Relaxed point defects in SnNb8O21 (P2/c)

Each is one defect in a periodic cell, named by the atoms that it adds and removes. Nearby atoms may have rearranged, and its site needn't be the most stable one. Unless it was free, the lattice is the bulk crystal's, which may come from another functional.

O in place of one Sn atom (Nb64O169Sn7, charge +2), loosely relaxed in r2SCAN:
240
Lattice="-0.3398 0 11.1555 -0.1699 -9.7872 5.5777 27.1644 0 -0.1131" pbc="T T T"
O 14.846 -0.3 0.325
Nb 16.44 -0.966 0.87
O 4.839 -0.323 1.23
O 22.236 -0.215 1.443
O 3.596 -2.844 1.776
O 8.74 -2.242 1.847
Nb 10.54 -1.359 1.752
O 25.755 -2.124 2.091
O 20.878 -2.808 2.25
O 12.437 -0.879 2.248
O 15.965 -2.092 2.288
O 24.514 -4.48 2.64
O 13.284 -2.009 2.58
Nb 4.373 -1.3 2.69
Nb 22.595 -3.565 2.763
O 2.471 -0.391 2.816
O 19.529 -0.136 3.039
O 19.5 -5.018 3.06
O 14.54 -4.275 3.058
O 10.924 -2.805 3.17
O 6.093 -2.065 3.214
O 1.231 -2.745 3.368
Nb 25.317 -6.025 3.549
O 9.773 -0.457 3.533
O 9.708 -5.385 3.608
Nb 16.277 -3.569 3.601
O 18.197 -2.64 3.578
Nb 25.314 -1.129 3.556
O 23.389 -2.027 3.68
Nb 7.799 -1.387 3.711
Nb 7.807 -6.265 3.776
O 4.753 -4.655 4.017
Sn 13.484 -5.978 4.138
O -0.117 -5.343 4.185
O 22.148 -4.549 4.227
O -0.119 -0.451 4.186
Sn 13.901 -0.939 4.28
Nb 19.075 -6.017 4.516
Nb 19.071 -1.124 4.493
O 3.514 -7.016 4.569
O 17.101 -5.004 4.617
Nb 10.491 -3.848 4.602
O 3.51 -2.122 4.571
O 8.615 -7.792 4.691
Nb 1.582 -6.101 4.685
O 8.583 -2.898 4.691
Nb 1.582 -1.209 4.69
O 17.155 -0.183 4.665
O 25.67 -7.573 4.874
O 25.668 -2.682 4.873
O 15.396 -2.318 4.879
O 20.763 -6.772 5.004
O 20.753 -1.886 5.031
O 15.845 -7.406 5.146
O 12.194 -4.577 5.067
O 7.344 -5.265 5.217
O 7.374 -0.368 5.163
O 24.42 -5.206 5.425
O 24.423 -0.31 5.426
Nb 4.288 -8.565 5.475
Nb 4.296 -3.668 5.477
O 2.395 -9.455 5.61
Nb 22.509 -6.098 5.554
O 2.391 -4.563 5.614
Nb 22.499 -1.207 5.551
O 19.465 -9.383 5.832
O 19.429 -4.507 5.842
O 11.007 -7.19 5.868
O 14.641 -5.107 5.934
O 6.028 -7.866 6.035
O 6.019 -2.977 6.044
O 10.949 -2.371 5.957
O 14.609 -0.227 6.049
O 1.149 -7.087 6.157
O 1.149 -2.194 6.161
Nb 25.23 -8.551 6.345
Nb 25.223 -3.664 6.34
O 18.072 -2.058 6.295
O 9.722 -9.599 6.382
O 18.172 -6.846 6.351
O 9.629 -4.689 6.418
Nb 7.717 -8.606 6.495
O 23.303 -7.643 6.462
Nb 16.259 -5.941 6.506
Nb 7.716 -3.715 6.548
O 23.302 -2.749 6.46
Nb 16.359 -1.042 6.531
O 4.666 -5.226 6.805
O 4.674 -0.32 6.813
O 26.93 -9.315 6.852
O 26.928 -4.421 6.855
Sn 13.31 -3.722 6.928
O 22.057 -5.105 7.011
O 22.062 -0.215 7.016
Nb 19.023 -8.377 7.279
Nb 10.51 -6.197 7.334
Nb 19.021 -3.535 7.329
O 17.105 -9.24 7.443
O 3.419 -7.74 7.359
O 17.089 -4.432 7.449
O 3.426 -2.845 7.362
Nb 10.498 -1.246 7.369
Nb 1.49 -8.631 7.48
O 8.575 -7.111 7.472
Nb 1.491 -3.741 7.476
O 8.551 -2.222 7.492
O 25.588 -7.015 7.664
O 25.588 -2.128 7.664
O 20.737 -7.691 7.816
O 12.151 -5.33 7.827
O 20.718 -2.803 7.807
O 12.151 -0.436 7.763
O 7.322 -9.644 7.949
O 15.726 -2.137 7.87
O 15.704 -6.93 7.962
O 7.305 -4.747 8.004
O 24.347 -9.372 8.218
O 24.34 -4.479 8.218
Nb 22.434 -8.458 8.346
Nb 4.197 -6.195 8.266
Nb 22.44 -3.565 8.345
Nb 4.226 -1.313 8.271
O 2.305 -5.288 8.393
O 2.315 -0.394 8.396
O 19.362 -5.032 8.643
O 19.347 -0.12 8.637
O 10.933 -7.689 8.685
O 14.634 -9.342 8.81
O 5.919 -6.98 8.806
O 14.521 -4.421 8.78
O 10.94 -2.724 8.764
O 5.956 -2.049 8.805
O 1.058 -7.64 8.948
O 1.064 -2.749 8.947
Nb 25.152 -6.025 9.133
O 18.102 -2.646 9.119
Nb 25.16 -1.137 9.132
O 9.561 -0.404 9.129
Nb 16.236 -8.434 9.24
O 18.132 -7.536 9.168
O 9.622 -5.34 9.177
O 23.23 -6.921 9.26
Nb 7.633 -6.322 9.262
Nb 16.186 -3.615 9.274
O 23.23 -2.028 9.254
Nb 7.665 -1.333 9.287
O 4.583 -9.555 9.601
Sn 13.348 -6.033 9.631
O 4.59 -4.663 9.597
O 21.975 -9.444 9.809
O -0.284 -5.343 9.761
O 21.978 -4.551 9.802
Sn 13.407 -1.116 9.819
O -0.277 -0.452 9.758
Nb 10.434 -8.762 10.115
Nb 18.937 -6.026 10.131
Nb 10.343 -3.841 10.108
O 3.351 -2.125 10.148
Nb 18.943 -1.161 10.095
O 8.496 -7.813 10.211
O 3.34 -7.019 10.152
O 16.988 -5.112 10.246
O 17.024 -0.187 10.219
Nb 1.414 -6.105 10.273
O 8.6 -2.81 10.324
Nb 1.422 -1.214 10.264
O 12.068 -9.73 10.423
O 25.506 -7.574 10.45
O 25.501 -2.678 10.456
O 20.617 -6.793 10.613
O 20.636 -1.9 10.58
O 15.649 -7.396 10.708
O 7.24 -5.266 10.732
O 12.09 -4.579 10.667
O 15.729 -2.537 10.689
O 7.235 -0.352 10.766
O 24.259 -5.201 11.003
O 24.261 -0.309 11
Nb 4.128 -8.563 11.059
Nb 22.36 -6.097 11.138
Nb 4.133 -3.673 11.057
Nb 22.362 -1.199 11.14
O 2.223 -9.458 11.188
O 2.223 -4.563 11.186
O 19.26 -4.501 11.446
O 19.231 -9.426 11.453
O 10.849 -7.267 11.473
O 5.878 -7.869 11.573
O 14.429 -5.003 11.634
O 5.884 -2.985 11.568
O 0.976 -7.087 11.742
O 0.983 -2.193 11.735
O 11.161 -2.582 11.751
O 9.509 -9.561 11.912
Nb 25.068 -8.562 11.917
O 9.488 -4.703 11.948
Nb 25.065 -3.661 11.929
O 18.059 -1.962 11.917
O 23.145 -7.643 12.041
O 18.001 -6.862 11.967
O 23.136 -2.749 12.046
Nb 7.558 -8.643 12.052
Nb 16.073 -5.945 12.055
Nb 7.538 -3.807 12.066
O 26.769 -9.317 12.431
O 4.502 -5.215 12.383
O 26.765 -4.421 12.432
Sn 12.905 -3.86 12.471
O 21.896 -5.103 12.592
Sn 13.187 -8.587 12.674
Nb 18.868 -8.371 12.907
O 3.255 -7.738 12.932
Nb 10.224 -6.248 12.912
Nb 18.816 -3.469 12.89
O 16.88 -9.329 13.044
O 8.383 -7.123 13.021
O 16.868 -4.418 13.038
Nb 1.334 -8.638 13.062
Nb 1.331 -3.743 13.061
O 25.418 -7.021 13.243
O 20.574 -7.689 13.377
O 11.865 -5.269 13.43
O 7.122 -9.62 13.533
O 15.537 -6.988 13.498
O 7.111 -4.736 13.559
O 24.18 -9.376 13.796
Nb 4.054 -6.201 13.85
Nb 22.285 -8.47 13.922
O 2.13 -5.284 13.975
O 10.817 -7.647 14.252
O 14.345 -9.307 14.382
O 5.753 -6.955 14.369
O 0.895 -7.643 14.527
O 17.902 -7.539 14.713
O 23.056 -6.921 14.834
Nb 16.01 -8.471 14.886
O 4.422 -9.553 15.179
O 21.814 -9.436 15.387
Nb 10.271 -8.706 15.72
O 11.799 -9.591 16.117

Nb in place of one O atom (Nb65O167Sn8, charge +1, atomic moments summing to 1.8 μB), loosely relaxed in r2SCAN:
240
Lattice="-0.3398 0 11.1555 -0.1699 -9.7872 5.5777 27.1644 0 -0.1131" pbc="T T T"
O 14.785 -0.373 0.437
Nb 16.431 -1.171 0.948
O 4.802 -0.291 1.237
O 22.24 -0.248 1.449
Nb 10.659 -1.194 1.728
O 3.616 -2.846 1.771
O 8.731 -2.118 1.845
O 25.752 -2.108 2.085
O 12.301 -0.384 2.231
O 20.874 -2.879 2.262
O 15.91 -2.205 2.401
O 24.524 -4.486 2.659
Nb 4.43 -1.322 2.711
Nb 22.588 -3.582 2.776
O 2.511 -0.421 2.886
O 19.524 -5.147 3.085
O 11.085 -2.688 3.059
O 19.525 -0.25 3.086
O 14.697 -4.511 3.225
O 6.146 -2.021 3.186
O 1.238 -2.719 3.379
Nb 25.321 -6.037 3.566
O 9.747 -5.251 3.562
O 18.264 -2.779 3.611
Nb 25.306 -1.118 3.565
O 9.753 -0.357 3.562
Nb 7.816 -6.18 3.708
Nb 16.341 -3.706 3.734
O 23.379 -2.034 3.684
Nb 7.858 -1.274 3.716
O 4.804 -4.613 3.994
Sn 13.459 -6.037 4.12
Sn 13.458 -1.142 4.126
O 27.03 -0.41 4.062
O 22.144 -4.574 4.246
O -0.112 -5.431 4.309
Nb 19.068 -6.148 4.537
Nb 10.565 -3.736 4.508
Nb 19.056 -1.249 4.536
O 8.642 -7.698 4.634
O 3.515 -6.984 4.638
O 8.658 -2.8 4.639
O 3.549 -2.086 4.574
O 17.161 -5.228 4.686
Nb 1.587 -1.116 4.666
O 17.157 -0.334 4.686
O 25.626 -7.624 4.857
Nb 1.594 -6.133 4.886
O 25.661 -2.671 4.85
O 20.792 -6.863 5.047
O 12.215 -4.523 5.021
O 20.78 -1.959 5.054
O 15.83 -7.565 5.186
O 7.399 -5.173 5.166
O 15.828 -2.67 5.188
O 7.394 -0.279 5.165
O 24.411 -5.22 5.432
O 24.426 -0.321 5.435
O 2.363 -9.441 5.544
Nb 4.36 -8.542 5.483
O 2.471 -4.469 5.523
Nb 4.382 -3.612 5.461
Nb 22.469 -1.188 5.543
Nb 22.49 -6.115 5.555
O 11.003 -2.225 5.847
O 19.435 -9.506 5.874
O 10.995 -7.119 5.851
O 19.437 -4.612 5.874
O 6.054 -7.812 5.986
O 14.614 -5.269 6.012
O 6.089 -2.886 5.977
O 14.613 -0.373 6.014
O 1.1 -2.156 6.106
Nb 25.187 -8.596 6.333
Nb 25.101 -3.606 6.309
O 9.667 -9.454 6.352
O 18.181 -6.985 6.398
O 9.677 -4.559 6.352
O 18.175 -2.092 6.398
Nb 7.774 -8.541 6.505
O 23.302 -7.666 6.473
Nb 16.26 -6.066 6.52
Nb 7.778 -3.646 6.505
O 23.239 -2.762 6.482
Nb 16.261 -1.168 6.528
O 26.942 -9.34 6.787
O 4.692 -5.179 6.793
O 4.69 -0.31 6.813
Sn 13.368 -8.645 6.914
O 26.786 -4.358 6.865
Sn 13.366 -3.753 6.915
O 22.06 -5.138 7.038
O 22.056 -0.227 7.03
Nb 1.58 -8.853 7.269
Nb 18.977 -8.513 7.326
O 3.423 -7.73 7.305
Nb 10.487 -6.085 7.309
Nb 1.567 -3.7 7.261
Nb 18.968 -3.622 7.326
O 3.476 -2.821 7.35
Nb 10.487 -1.19 7.298
O 8.564 -7.011 7.428
O 8.577 -2.118 7.433
O 17.074 -9.429 7.475
Nb 0.42 -6.221 7.524
O 17.07 -4.538 7.476
O 25.627 -6.999 7.615
O 25.546 -2.118 7.659
O 20.696 -7.762 7.832
O 12.131 -5.279 7.813
O 12.132 -0.384 7.813
O 20.671 -2.875 7.86
O 7.304 -9.535 7.954
O 15.741 -7.1 7.976
O 7.3 -4.642 7.955
O 15.738 -2.208 7.977
O 24.35 -9.364 8.22
Nb 4.257 -6.205 8.232
Nb 22.4 -8.484 8.321
O 2.25 -5.391 8.319
O 24.316 -4.501 8.255
Nb 4.264 -1.307 8.301
Nb 22.371 -3.597 8.37
O 2.312 -0.397 8.398
O 10.915 -7.582 8.643
O 10.922 -2.689 8.639
O 19.349 -5.152 8.664
O 19.352 -0.254 8.665
O 14.524 -9.403 8.805
O 1.094 -7.692 8.816
O 5.953 -6.918 8.77
O 14.523 -4.513 8.805
O 5.974 -2.024 8.776
O 1.107 -2.832 8.913
O 9.579 -5.253 9.141
Nb 25.131 -1.15 9.141
O 9.586 -0.357 9.142
O 18.093 -7.674 9.191
Nb 25.061 -5.99 9.24
O 18.087 -2.78 9.191
Nb 16.169 -8.597 9.312
O 23.221 -6.948 9.255
Nb 7.667 -6.172 9.284
Nb 16.166 -3.707 9.314
O 23.205 -2.065 9.272
Nb 7.685 -1.274 9.288
O 4.614 -9.538 9.606
O -0.21 -5.489 9.602
O 4.506 -4.671 9.57
Sn 13.287 -6.038 9.707
Sn 13.283 -1.143 9.698
O -0.286 -0.502 9.734
O 21.965 -9.458 9.809
O 21.965 -4.599 9.839
Nb 10.392 -8.615 10.098
Nb 18.89 -6.148 10.117
Nb 10.394 -3.726 10.087
O 3.383 -2.114 10.146
Nb 1.393 -1.376 10.149
Nb 18.888 -1.255 10.113
O 8.471 -7.697 10.218
O 3.345 -7.037 10.152
O 8.479 -2.805 10.217
O 16.989 -5.229 10.264
O 16.99 -0.336 10.264
Nb 1.537 -6.19 10.352
O 25.506 -7.592 10.462
O 25.503 -2.722 10.458
O 12.038 -9.414 10.603
O 20.61 -6.874 10.642
O 12.039 -4.523 10.604
O 20.609 -1.98 10.634
O 7.212 -5.18 10.738
O 7.22 -0.288 10.745
O 15.658 -7.563 10.767
O 15.656 -2.672 10.769
O 24.27 -5.229 11.01
O 24.251 -0.357 11.014
Nb 4.174 -8.603 11.099
Nb 4.162 -3.671 11.069
Nb 22.312 -1.255 11.132
O 2.214 -9.427 11.219
Nb 22.304 -6.145 11.162
O 2.2 -4.589 11.189
O 10.82 -7.116 11.432
O 10.828 -2.226 11.426
O 19.263 -9.503 11.454
O 19.266 -4.612 11.453
O 5.864 -2.944 11.542
O 5.861 -7.812 11.582
O 14.445 -5.267 11.592
O 1.01 -2.196 11.736
O 0.955 -7.085 11.809
O 9.496 -9.453 11.931
Nb 25.077 -8.581 11.944
O 9.489 -4.56 11.929
O 18.009 -6.984 11.981
Nb 25.072 -3.652 11.965
O 18.01 -2.091 11.979
Nb 7.586 -8.529 12.079
O 23.141 -7.666 12.059
Nb 16.094 -6.061 12.106
Nb 7.597 -3.645 12.079
O 23.127 -2.786 12.056
O 4.487 -5.217 12.374
O 26.763 -4.423 12.449
Sn 13.197 -8.645 12.496
Sn 13.197 -3.751 12.491
O -0.383 -9.292 12.586
O 21.895 -5.148 12.625
Nb 18.821 -8.508 12.91
Nb 10.309 -6.08 12.889
Nb 18.818 -3.616 12.908
O 3.24 -7.724 12.976
O 8.383 -7.007 13.009
O 16.905 -9.431 13.054
O 16.906 -4.535 13.053
Nb 1.343 -3.736 13.097
Nb 1.336 -8.601 13.181
O 25.423 -7.019 13.248
O 20.535 -7.774 13.423
O 11.955 -5.273 13.389
O 7.135 -9.535 13.529
O 7.131 -4.644 13.527
O 15.571 -7.1 13.555
O 24.173 -9.388 13.81
Nb 22.252 -8.479 13.94
Nb 4.029 -6.161 13.874
O 2.135 -5.261 13.989
O 10.744 -7.58 14.215
O 14.357 -9.406 14.381
O 5.754 -6.894 14.375
O 0.888 -7.677 14.691
O 17.926 -7.673 14.768
O 23.053 -6.931 14.841
Nb 16.003 -8.602 14.886
O 4.43 -9.53 15.156
O 21.816 -9.484 15.4
Nb 10.223 -8.616 15.668
O 11.871 -9.412 16.177

Nb in place of one O atom (Nb65O167Sn8, charge +3), loosely relaxed in r2SCAN:
240
Lattice="-0.3398 0 11.1555 -0.1699 -9.7872 5.5777 27.1644 0 -0.1131" pbc="T T T"
O 14.774 -0.36 0.465
Nb 16.429 -1.163 0.972
O 4.808 -0.283 1.351
O 22.231 -0.296 1.437
O 3.591 -2.931 1.697
Nb 10.662 -1.143 1.8
O 8.683 -1.997 1.866
O 25.744 -2.205 2.084
O 20.876 -2.897 2.273
O 12.274 -0.311 2.277
O 15.903 -2.207 2.417
O 24.512 -4.558 2.638
Nb 4.415 -1.543 2.743
Nb 22.573 -3.636 2.761
O 2.527 -0.363 2.789
O 19.523 -5.15 3.101
O 11.019 -2.622 3.108
O 6.186 -2.043 3.139
O 19.519 -0.256 3.104
O 14.701 -4.502 3.24
O 1.235 -2.747 3.261
Nb 25.275 -6.106 3.537
Nb 25.292 -1.21 3.538
O 9.73 -5.207 3.606
O 18.259 -2.779 3.627
O 9.684 -0.265 3.575
Nb 7.824 -6.1 3.736
O 23.39 -2.103 3.682
Nb 16.352 -3.695 3.766
Nb 7.881 -1.224 3.762
O 4.759 -4.574 3.865
O 27.027 -5.416 4.097
O -0.119 -0.479 4.132
Sn 13.484 -6.019 4.166
O 22.149 -4.631 4.237
Sn 13.473 -1.111 4.186
O 3.53 -7.027 4.436
O 3.488 -2.183 4.494
Nb 1.577 -6.101 4.612
Nb 19.062 -6.146 4.552
Nb 10.575 -3.697 4.585
Nb 19.066 -1.254 4.557
Nb 1.579 -1.197 4.595
O 8.584 -7.654 4.681
O 17.16 -5.225 4.706
O 8.607 -2.747 4.671
O 17.155 -0.331 4.706
O 25.686 -7.652 4.879
O 25.679 -2.741 4.877
O 12.211 -4.485 5.03
O 20.779 -6.896 5.054
O 20.782 -2 5.058
O 15.818 -7.555 5.206
O 7.368 -5.141 5.205
O 15.811 -2.659 5.206
O 7.376 -0.25 5.209
Nb 4.224 -8.554 5.355
O 24.426 -5.278 5.426
Nb 4.332 -3.73 5.443
O 24.429 -0.382 5.42
Nb 22.476 -6.159 5.542
O 2.357 -4.553 5.537
O 2.403 -9.457 5.608
Nb 22.492 -1.288 5.554
O 19.435 -9.518 5.892
O 10.977 -7.068 5.865
O 19.438 -4.622 5.891
O 10.973 -2.178 5.884
O 14.616 -5.254 6.032
O 5.987 -2.938 5.984
O 14.605 -0.36 6.038
O 1.154 -2.19 6.094
O 5.915 -7.899 6.171
O 1.381 -7.132 6.154
Nb 25.15 -8.613 6.32
Nb 25.195 -3.732 6.326
O 9.62 -9.397 6.408
O 18.174 -6.99 6.414
O 9.648 -4.501 6.377
O 18.171 -2.097 6.414
Nb 7.818 -8.466 6.511
O 23.304 -7.717 6.467
O 4.646 -5.382 6.506
Nb 7.744 -3.573 6.537
O 23.305 -2.829 6.47
Nb 16.267 -6.059 6.552
Nb 16.266 -1.16 6.55
O 26.902 -9.404 6.847
O 26.93 -4.478 6.841
O 4.72 -0.376 6.77
Sn 13.404 -8.608 6.966
O 22.058 -5.183 7.023
Sn 13.431 -3.714 6.972
O 22.07 -0.294 7.025
Nb 18.974 -8.517 7.343
Nb 10.508 -6.024 7.33
Nb 18.982 -3.623 7.341
O 3.463 -2.91 7.318
Nb 10.476 -1.139 7.347
Nb 1.414 -8.727 7.39
O 8.564 -6.948 7.426
Nb 1.453 -3.707 7.359
O 8.538 -2.05 7.449
O 17.071 -9.43 7.495
O 17.075 -4.537 7.495
O 25.607 -7.089 7.666
O 25.586 -2.199 7.668
O 20.702 -7.797 7.845
O 12.143 -5.231 7.82
O 20.705 -2.898 7.846
O 12.112 -0.336 7.843
O 15.731 -7.099 7.994
O 7.303 -4.545 8.001
O 15.736 -2.205 7.992
O 7.094 -9.313 8.071
O 24.337 -9.451 8.22
Nb 5.098 -8.419 8.202
Nb 4.215 -5.88 8.23
O 24.333 -4.559 8.207
Nb 22.384 -8.573 8.33
Nb 22.399 -3.644 8.344
Nb 4.255 -1.376 8.253
O 2.286 -5.253 8.375
O 2.336 -0.37 8.352
O 10.888 -7.52 8.668
O 6.099 -6.763 8.719
O 19.349 -5.148 8.679
O 10.896 -2.628 8.679
O 19.349 -0.255 8.681
O 14.521 -9.388 8.823
O 1.146 -7.606 8.847
O 14.529 -4.493 8.818
O 5.974 -2.016 8.765
O 1.058 -2.733 8.866
Nb 25.038 -6.134 9.103
Nb 25.129 -1.206 9.121
O 18.086 -7.671 9.202
O 23.204 -7.007 9.25
O 9.61 -5.18 9.168
O 18.087 -2.777 9.202
O 9.551 -0.307 9.181
Nb 16.178 -8.591 9.343
Nb 16.185 -3.695 9.344
O 23.219 -2.105 9.262
Nb 7.661 -1.214 9.336
Nb 7.778 -6.029 9.375
O 3.714 -7.404 9.599
O 4.767 -4.581 9.572
O 4.681 -9.784 9.677
O 26.776 -5.328 9.672
Sn 13.292 -1.112 9.744
O -0.288 -0.49 9.741
O 21.967 -9.532 9.817
Sn 13.302 -6.001 9.753
O 21.972 -4.639 9.812
Nb 1.269 -6.066 10.125
Nb 18.894 -6.148 10.131
O 3.348 -2.143 10.083
Nb 18.889 -1.25 10.133
Nb 10.4 -8.535 10.15
Nb 10.415 -3.63 10.167
Nb 1.409 -1.238 10.177
O 8.454 -7.626 10.261
O 16.986 -5.224 10.285
O 8.454 -2.74 10.262
O 16.984 -0.333 10.284
O 25.507 -7.636 10.451
O 25.497 -2.742 10.456
O 12.014 -9.378 10.625
O 20.603 -6.897 10.634
O 12.038 -4.467 10.626
O 20.605 -2.007 10.632
O 15.645 -7.553 10.786
O 7.21 -5.101 10.822
O 15.644 -2.66 10.786
O 7.177 -0.243 10.801
O 24.229 -5.277 11.005
Nb 4.155 -3.654 11.041
O 24.253 -0.384 10.997
O 2.227 -9.487 11.132
Nb 22.306 -6.173 11.147
O 2.239 -4.64 11.092
Nb 22.313 -1.297 11.114
Nb 4.162 -8.61 11.172
O 19.265 -9.517 11.472
O 10.802 -7.05 11.461
O 19.265 -4.62 11.468
O 10.831 -2.147 11.469
O 5.839 -7.81 11.574
O 1.039 -7.139 11.602
O 14.442 -5.25 11.615
O 5.814 -2.87 11.594
O 1.006 -2.243 11.65
Nb 25.032 -8.626 11.905
Nb 25.02 -3.737 11.902
O 9.476 -9.395 11.965
O 23.134 -7.717 12.046
O 18.004 -6.989 11.993
O 9.477 -4.476 11.985
O 23.123 -2.832 12.047
O 18.003 -2.096 11.993
Nb 7.599 -8.488 12.126
Nb 16.096 -6.058 12.129
Nb 7.561 -3.547 12.128
O 4.536 -5.242 12.283
O 26.769 -9.356 12.404
O 26.745 -4.502 12.408
Sn 13.223 -8.615 12.549
O 21.877 -5.187 12.615
Sn 13.243 -3.719 12.552
O 3.288 -7.73 12.812
Nb 18.816 -8.512 12.921
Nb 10.303 -6.005 12.932
Nb 18.809 -3.621 12.918
Nb 1.31 -8.649 12.977
O 8.363 -6.951 13.037
Nb 1.283 -3.796 12.972
O 16.904 -9.428 13.073
O 16.907 -4.536 13.073
O 25.417 -7.087 13.241
O 20.545 -7.798 13.423
O 11.945 -5.226 13.421
O 7.108 -9.472 13.576
O 15.563 -7.097 13.573
O 7.114 -4.568 13.571
O 24.181 -9.449 13.792
Nb 4.09 -6.159 13.793
Nb 22.241 -8.548 13.915
O 2.125 -5.306 13.932
O 10.712 -7.534 14.242
O 14.352 -9.386 14.398
O 0.898 -7.641 14.449
O 5.762 -6.878 14.386
O 17.92 -7.672 14.779
O 23.058 -7.004 14.842
Nb 16.009 -8.591 14.916
O 4.47 -9.634 15.169
O 21.81 -9.533 15.389
Nb 10.226 -8.567 15.7
O 11.849 -9.377 16.2
